Relaxed structures: AgSr on amorphous SiO2

The learned potential PET-MAD made the oxide and the electrode by melting and quenching. DFT then relaxed the atoms toward forces of 0.1 eV/Å.

A periodic stack of oxide and electrode (Ag17O68Si34Sr16), relaxed in r2SCAN:
135
Lattice="10.5 0 0 0 10.5 0 0 0 25.9455" pbc="T T T"
O 5.418 2.004 0.371
Si 9.61 7.939 1.023
O 3.332 0.788 1.23
Si 6.726 9.272 1.308
O 8.207 8.653 1.385
O 0.259 8.918 1.577
O 9.959 6.494 1.68
Si 5.866 1.738 1.902
O 6.566 0.279 1.98
O 5.845 8.175 2.1
O 1.193 0.691 2.32
O 6.537 3.079 2.601
O 2.045 6.262 2.585
Si 2.731 1.181 2.733
Si 0.295 9.976 2.769
O 4.518 2.03 2.928
O 4.276 4.717 2.94
Si 0.45 6.037 2.892
O 0.264 4.46 3.161
O 9.289 10.428 3.233
O 2.132 2.584 3.414
Si 5.175 3.496 3.479
Si 3.28 5.867 3.579
Si 5.736 7.671 3.613
O 4.23 7.153 3.819
O 3.273 0.086 3.859
Si 0.73 3.178 4.021
O 9.86 2.292 4.084
O 0.947 9.363 4.12
O 6.805 6.559 4.182
O 10.477 6.889 4.184
Si 9.102 0.934 4.487
O 6.046 8.96 4.56
O 7.534 1.058 4.872
O 2.659 5.399 4.97
O 5.378 3.625 5.057
Si 3.574 10.498 5.441
O 1.06 3.475 5.588
Si 0.741 9.798 5.649
O 4.832 1.029 5.694
O 9.967 0.336 5.781
Si 7.279 6.447 5.755
Si 10.32 7.014 5.79
Si 6.429 1.003 6.079
O 8.716 7.107 6.077
O 2.069 0.15 6.156
O 7.282 4.91 6.204
Si 5.714 8.841 6.153
O 4.11 9.124 6.18
Si 1.878 4.804 6.341
O 0.432 8.414 6.41
Si 6.089 3.837 6.531
O 0.531 5.797 6.508
O 6.218 7.379 6.644
O 6.74 2.343 6.932
O 6.594 10.049 6.856
Sr 0.572 2.191 7.702
O 5.268 4.236 7.801
Sr 3.606 5.477 8.922
Sr 8.123 8.746 9.171
Sr 6.595 2.779 9.65
Sr 2.131 9.476 9.799
Ag 9.875 3.906 10.053
Ag 0.218 6.646 10.184
Ag 9.766 1.016 10.267
Ag 7.836 5.782 10.918
Ag 5.519 7.427 10.918
Sr 2.307 2.772 11.624
Ag 5.051 4.831 11.742
Ag 8.624 2.752 12.304
Ag 10.153 5.195 12.508
Sr 5.37 10.075 12.613
Sr 2.576 6.913 12.772
Sr 9.486 9.731 12.943
Ag 2.199 10.388 12.886
Ag 5.889 2.664 13.178
Sr 7.216 5.702 14.219
Ag 4.036 4.482 14.621
Ag 10.317 6.981 14.642
Ag 8.01 1.555 14.737
Ag 3.652 1.651 14.845
Sr 0.464 3.266 14.897
Ag 4.465 7.293 15.387
Sr 1.895 9.482 15.822
Ag 6.043 2.937 16.032
Ag 2.059 6.005 16.047
Sr 6.177 10.061 16.578
Sr 3.427 3.5 17.695
Sr 9.767 6.549 17.679
Sr 8.702 2.125 17.901
O 7.748 0.017 18.412
Si 0.519 9.572 18.655
O 7.025 8.088 19.076
O 9.599 8.697 19.21
O 0.122 0.577 19.444
Si 8.097 9.343 19.408
O 1.744 9.058 19.708
O 5.335 6.074 19.847
O 4.471 8.595 19.837
Si 5.796 7.641 20.035
O 2.793 6.647 20.054
Si 2.937 8.251 20.361
O 1.239 2.693 20.497
O 3.449 4.164 20.471
Si 3.97 5.708 20.659
Si 0.627 1.208 20.826
O 7.865 9.754 20.982
Si 2.16 3.68 21.388
O 6.317 7.777 21.57
O 1.673 0.37 21.799
O 1.375 5.01 21.889
O 9.976 1.182 22.033
O 2.944 8.348 21.999
O 4.223 6.069 22.227
Si 7.231 8.943 22.228
O 2.666 2.918 22.716
Si 0.563 0.401 23.027
Si 3.547 7.298 23.084
O 8.386 8.262 23.121
O 6.274 9.849 23.18
O 10.426 6.631 23.288
Si 1.169 5.597 23.405
O 0.187 9.425 23.566
Si 9.82 8.052 23.811
O 2.394 6.53 23.931
O 4.498 8.117 24.104
O 0.988 1.457 24.196
Si 1.912 2.811 24.159
O 1.097 4.233 24.338
Si 5.284 9.508 24.423
O 4.243 0.229 24.714
O 3.063 2.594 25.265
O 9.667 7.833 25.384
O 6.207 9.325 25.736
Si 3.979 1.386 25.828
